Relaxed point defects in NdPdP (P63/mmc)

Each is one defect in a periodic cell, named by the atoms that it adds and removes. Nearby atoms may have rearranged, and its site needn't be the most stable one. Unless it was free, the lattice is the bulk crystal's, which may come from another functional.

One interstitial Si atom (Nd24P24Pd24Si), relaxed in r2SCAN with the lattice free:
73
Lattice="-4.2143 -7.2994 7.9737 -8.4286 0 -7.9737 4.2143 -7.2993 -7.9738" pbc="T T T"
Nd -4.216 -7.524 -12.076
Si -4.213 -4.867 -11.09
Pd -4.213 -9.806 -9.996
P -6.285 -8.485 -9.992
P -2.139 -8.484 -9.977
Pd -6.179 -6.004 -10.02
Pd -2.245 -6.002 -10.02
P -4.213 -4.867 -8.8
Nd -6.354 -11 -8.008
Nd -8.37 -7.259 -8.022
Nd -0.063 -7.271 -8.022
Nd -4.205 -7.487 -7.944
Nd -6.485 -3.564 -7.944
P -6.321 -13.39 -6.163
P -8.42 -9.731 -6.163
P 2.103 -6.08 -6.163
Pd -4.213 -4.867 -6.114
Pd -4.201 -12.195 -6.04
P -4.16 -9.754 -6.016
P 0.003 -9.739 -6.012
Pd -6.307 -8.524 -6.018
Pd -2.07 -8.511 -5.979
Pd 2.078 -8.514 -6.04
Pd -8.439 -4.901 -5.979
Pd 0.001 -4.852 -6.018
P -8.471 -2.47 -6.016
Pd -6.333 -1.226 -6.018
P -6.329 -6.098 -5.862
P -2.089 -6.084 -5.862
P -4.221 -2.42 -5.862
Pd -8.427 -12.167 -5.832
Nd -6.125 -10.841 -4.102
Nd -4.301 -14.541 -3.985
Nd -2.075 -10.935 -4.009
Nd -8.433 -7.406 -3.985
Nd 0.096 -7.253 -3.985
Nd -4.186 -7.249 -4.014
Nd -6.289 -3.7 -4.014
Nd -2.164 -3.653 -4.014
P 0.002 -12.167 -2.051
Pd -2.138 -13.359 -2.03
P -4.258 -12.153 -2.018
Pd -8.428 -9.896 -2.047
Pd -4.15 -9.697 -2.022
Pd 0.039 -9.718 -2.03
P -10.524 -8.563 -2.018
P -6.332 -8.563 -2.003
P -2.066 -8.494 -2.025
Pd -10.539 -6.124 -2.03
Pd -6.315 -6.124 -2.021
Pd -2.073 -6.06 -2.021
P -8.427 -4.913 -2.025
P -4.213 -4.867 -1.982
P 0.047 -4.855 -2.003
Pd -4.25 -2.418 -2.021
Pd -0.061 -2.398 -2.022
P -2.145 -1.195 -2.025
Nd -0.024 -14.546 -0.034
Nd -2.046 -10.955 -0.034
Nd -6.162 -10.851 0.029
Nd -8.42 -7.371 -0.048
Nd -4.187 -7.28 -0.039
Nd -6.315 -3.683 -0.039
Nd -2.136 -3.639 -0.039
Pd -2.087 -8.493 1.933
P -4.222 -9.678 1.957
Pd -6.343 -8.49 1.995
P -6.316 -6.08 1.962
P -2.111 -6.083 1.962
Pd -4.213 -4.867 1.965
Nd -2.298 -10.836 3.872
Nd -4.241 -7.282 3.965
Nd -2.108 -3.685 3.965
